Relaxed surfaces of Ir3S8 (R-3)

Miller indices refer to the conventional cell with roughly a = 8.0 Å, c = 10.0 Å. A slab's termination, or an adsorbate's site, needn't be the most stable one. Unless it was free, the lattice is the bulk crystal's, which may come from another functional.

A (10-11) slab with H added as an adsorbate (HIr12S32, net moment 1 μB), relaxed in RPBE with the first 23 atoms held:
45
Lattice="8.0912 0 0 0 8.1925 0 0 0 25.8328" pbc="T T F"
Ir 4.059 4.489 6.292
S 2.157 5.452 6.546
S 5.599 6.004 6.468
S 7.045 1.53 6.57
S 0.894 2.212 6.577
S 4.083 3.022 7.934
S 3.105 0.023 8.104
S 7.23 4.168 8.244
S 0.002 7.252 8.161
Ir 6.139 2.096 8.734
Ir 1.968 2.062 8.78
Ir 1.991 6.158 8.816
Ir 6.1 6.199 8.815
S 4.947 0.06 9.259
S 0.915 4.126 9.44
S 0.022 0.93 9.46
S 4.057 5.067 9.463
S 2.892 2.114 11.026
S 6.015 2.945 11.012
S 1.999 7.061 11.045
S 6.933 6.223 11.053
Ir 0.002 0.045 11.677
Ir 4.044 4.152 11.656
S 6.129 1.256 12.339
S 1.16 2.08 12.324
S 2.049 5.332 12.287
S 5.202 6.168 12.278
S 8.083 7.289 13.847
S 3.118 0.078 13.92
S 4.03 3.28 13.88
S 7.187 4.145 14.08
Ir 2.048 6.229 14.522
Ir 6.052 6.212 14.523
Ir 5.996 2.128 14.618
Ir 2.078 2.156 14.595
S 4.908 0.036 15.09
S 0.923 4.189 15.242
S 4.051 5.158 15.174
S 8.069 1.135 15.409
S 3.112 2.126 16.781
S 5.109 2.607 16.784
S 6.59 6.387 16.863
S 1.883 6.795 16.85
Ir 0.047 7.875 17.229
H 0.096 7.376 18.762

A (10-11) slab with H added as an adsorbate (HIr12S32, net moment 1 μB), relaxed in RPBE with the first 23 atoms held:
45
Lattice="8.0912 0 0 0 8.1925 0 0 0 25.8328" pbc="T T F"
Ir 4.059 4.489 6.292
S 2.157 5.452 6.546
S 5.599 6.004 6.468
S 7.045 1.53 6.57
S 0.894 2.212 6.577
S 4.083 3.022 7.934
S 3.105 0.023 8.104
S 7.23 4.168 8.244
S 0.002 7.252 8.161
Ir 6.139 2.096 8.734
Ir 1.968 2.062 8.78
Ir 1.991 6.158 8.816
Ir 6.1 6.199 8.815
S 4.947 0.06 9.259
S 0.915 4.126 9.44
S 0.022 0.93 9.46
S 4.057 5.067 9.463
S 2.892 2.114 11.026
S 6.015 2.945 11.012
S 1.999 7.061 11.045
S 6.933 6.223 11.053
Ir 0.002 0.045 11.677
Ir 4.044 4.152 11.656
S 6.132 1.257 12.342
S 1.157 2.066 12.342
S 2.039 5.324 12.276
S 5.201 6.166 12.277
S 3.117 0.066 13.902
S 4.033 3.264 13.86
S 8.075 7.312 13.874
S 7.172 4.141 14.044
Ir 2.048 6.204 14.49
Ir 6.032 6.17 14.511
Ir 2.077 2.141 14.561
Ir 5.985 2.12 14.596
S 4.908 0.027 15.074
S 4.027 5.121 15.148
S 0.927 4.195 15.198
S 8.064 1.35 15.577
S 3.144 2.203 16.83
S 5.209 2.648 16.82
S 6.562 6.379 16.836
S 1.897 6.9 16.779
H 3.193 0.838 16.955
Ir 8.087 7.892 17.061

A (10-11) slab with H added as an adsorbate (HIr12S32), relaxed in RPBE with the first 23 atoms held:
45
Lattice="8.0912 0 0 0 8.1925 0 0 0 25.8328" pbc="T T F"
Ir 4.059 4.489 6.292
S 2.157 5.452 6.546
S 5.599 6.004 6.468
S 7.045 1.53 6.57
S 0.894 2.212 6.577
S 4.083 3.022 7.934
S 3.105 0.023 8.104
S 7.23 4.168 8.244
S 0.002 7.252 8.161
Ir 6.139 2.096 8.734
Ir 1.968 2.062 8.78
Ir 1.991 6.158 8.816
Ir 6.1 6.199 8.815
S 4.947 0.06 9.259
S 0.915 4.126 9.44
S 0.022 0.93 9.46
S 4.057 5.067 9.463
S 2.892 2.114 11.026
S 6.015 2.945 11.012
S 1.999 7.061 11.045
S 6.933 6.223 11.053
Ir 0.002 0.045 11.677
Ir 4.044 4.152 11.656
S 6.126 1.259 12.33
S 1.159 2.089 12.308
S 2.046 5.332 12.299
S 5.208 6.156 12.284
S 3.14 0.068 13.879
S 4.023 3.273 13.88
S 8.078 7.318 13.855
S 7.208 4.121 14.098
Ir 6.049 6.186 14.509
Ir 2.066 6.251 14.533
Ir 2.079 2.128 14.566
Ir 6.023 2.091 14.616
S 4.925 0.017 15.073
S 4.052 5.143 15.179
S 0.951 4.177 15.261
S 8.058 1.088 15.358
S 3.15 1.919 16.749
S 5.081 2.605 16.786
S 2.042 7.085 16.831
S 6.58 6.344 16.867
Ir 0.05 7.905 17.087
H 0.474 0.775 18.226

A (10-11) slab with H added as an adsorbate (HIr12S32, net moment 0.9 μB), relaxed in RPBE with the first 23 atoms held:
45
Lattice="8.0912 0 0 0 8.1925 0 0 0 25.8328" pbc="T T F"
Ir 4.059 4.489 6.292
S 2.157 5.452 6.546
S 5.599 6.004 6.468
S 7.045 1.53 6.57
S 0.894 2.212 6.577
S 4.083 3.022 7.934
S 3.105 0.023 8.104
S 7.23 4.168 8.244
S 0.002 7.252 8.161
Ir 6.139 2.096 8.734
Ir 1.968 2.062 8.78
Ir 1.991 6.158 8.816
Ir 6.1 6.199 8.815
S 4.947 0.06 9.259
S 0.915 4.126 9.44
S 0.022 0.93 9.46
S 4.057 5.067 9.463
S 2.892 2.114 11.026
S 6.015 2.945 11.012
S 1.999 7.061 11.045
S 6.933 6.223 11.053
Ir 0.002 0.045 11.677
Ir 4.044 4.152 11.656
S 6.118 1.246 12.315
S 1.15 2.089 12.303
S 2.077 5.354 12.338
S 5.213 6.155 12.328
S 4.026 3.211 13.813
S 3.111 0.088 13.891
S 8.079 7.339 13.871
S 7.174 4.197 14.107
Ir 2.069 2.124 14.534
Ir 5.994 2.117 14.574
Ir 2.024 6.31 14.587
Ir 6.061 6.277 14.58
S 4.904 0.086 15.074
S 0.934 4.207 15.237
S 8.062 1.196 15.323
S 4.05 5.378 15.507
H 4.069 6.167 16.641
S 3.12 2.137 16.734
S 5.094 2.68 16.729
S 1.863 7.035 16.824
S 6.546 6.576 16.915
Ir 0.009 8.072 17.079
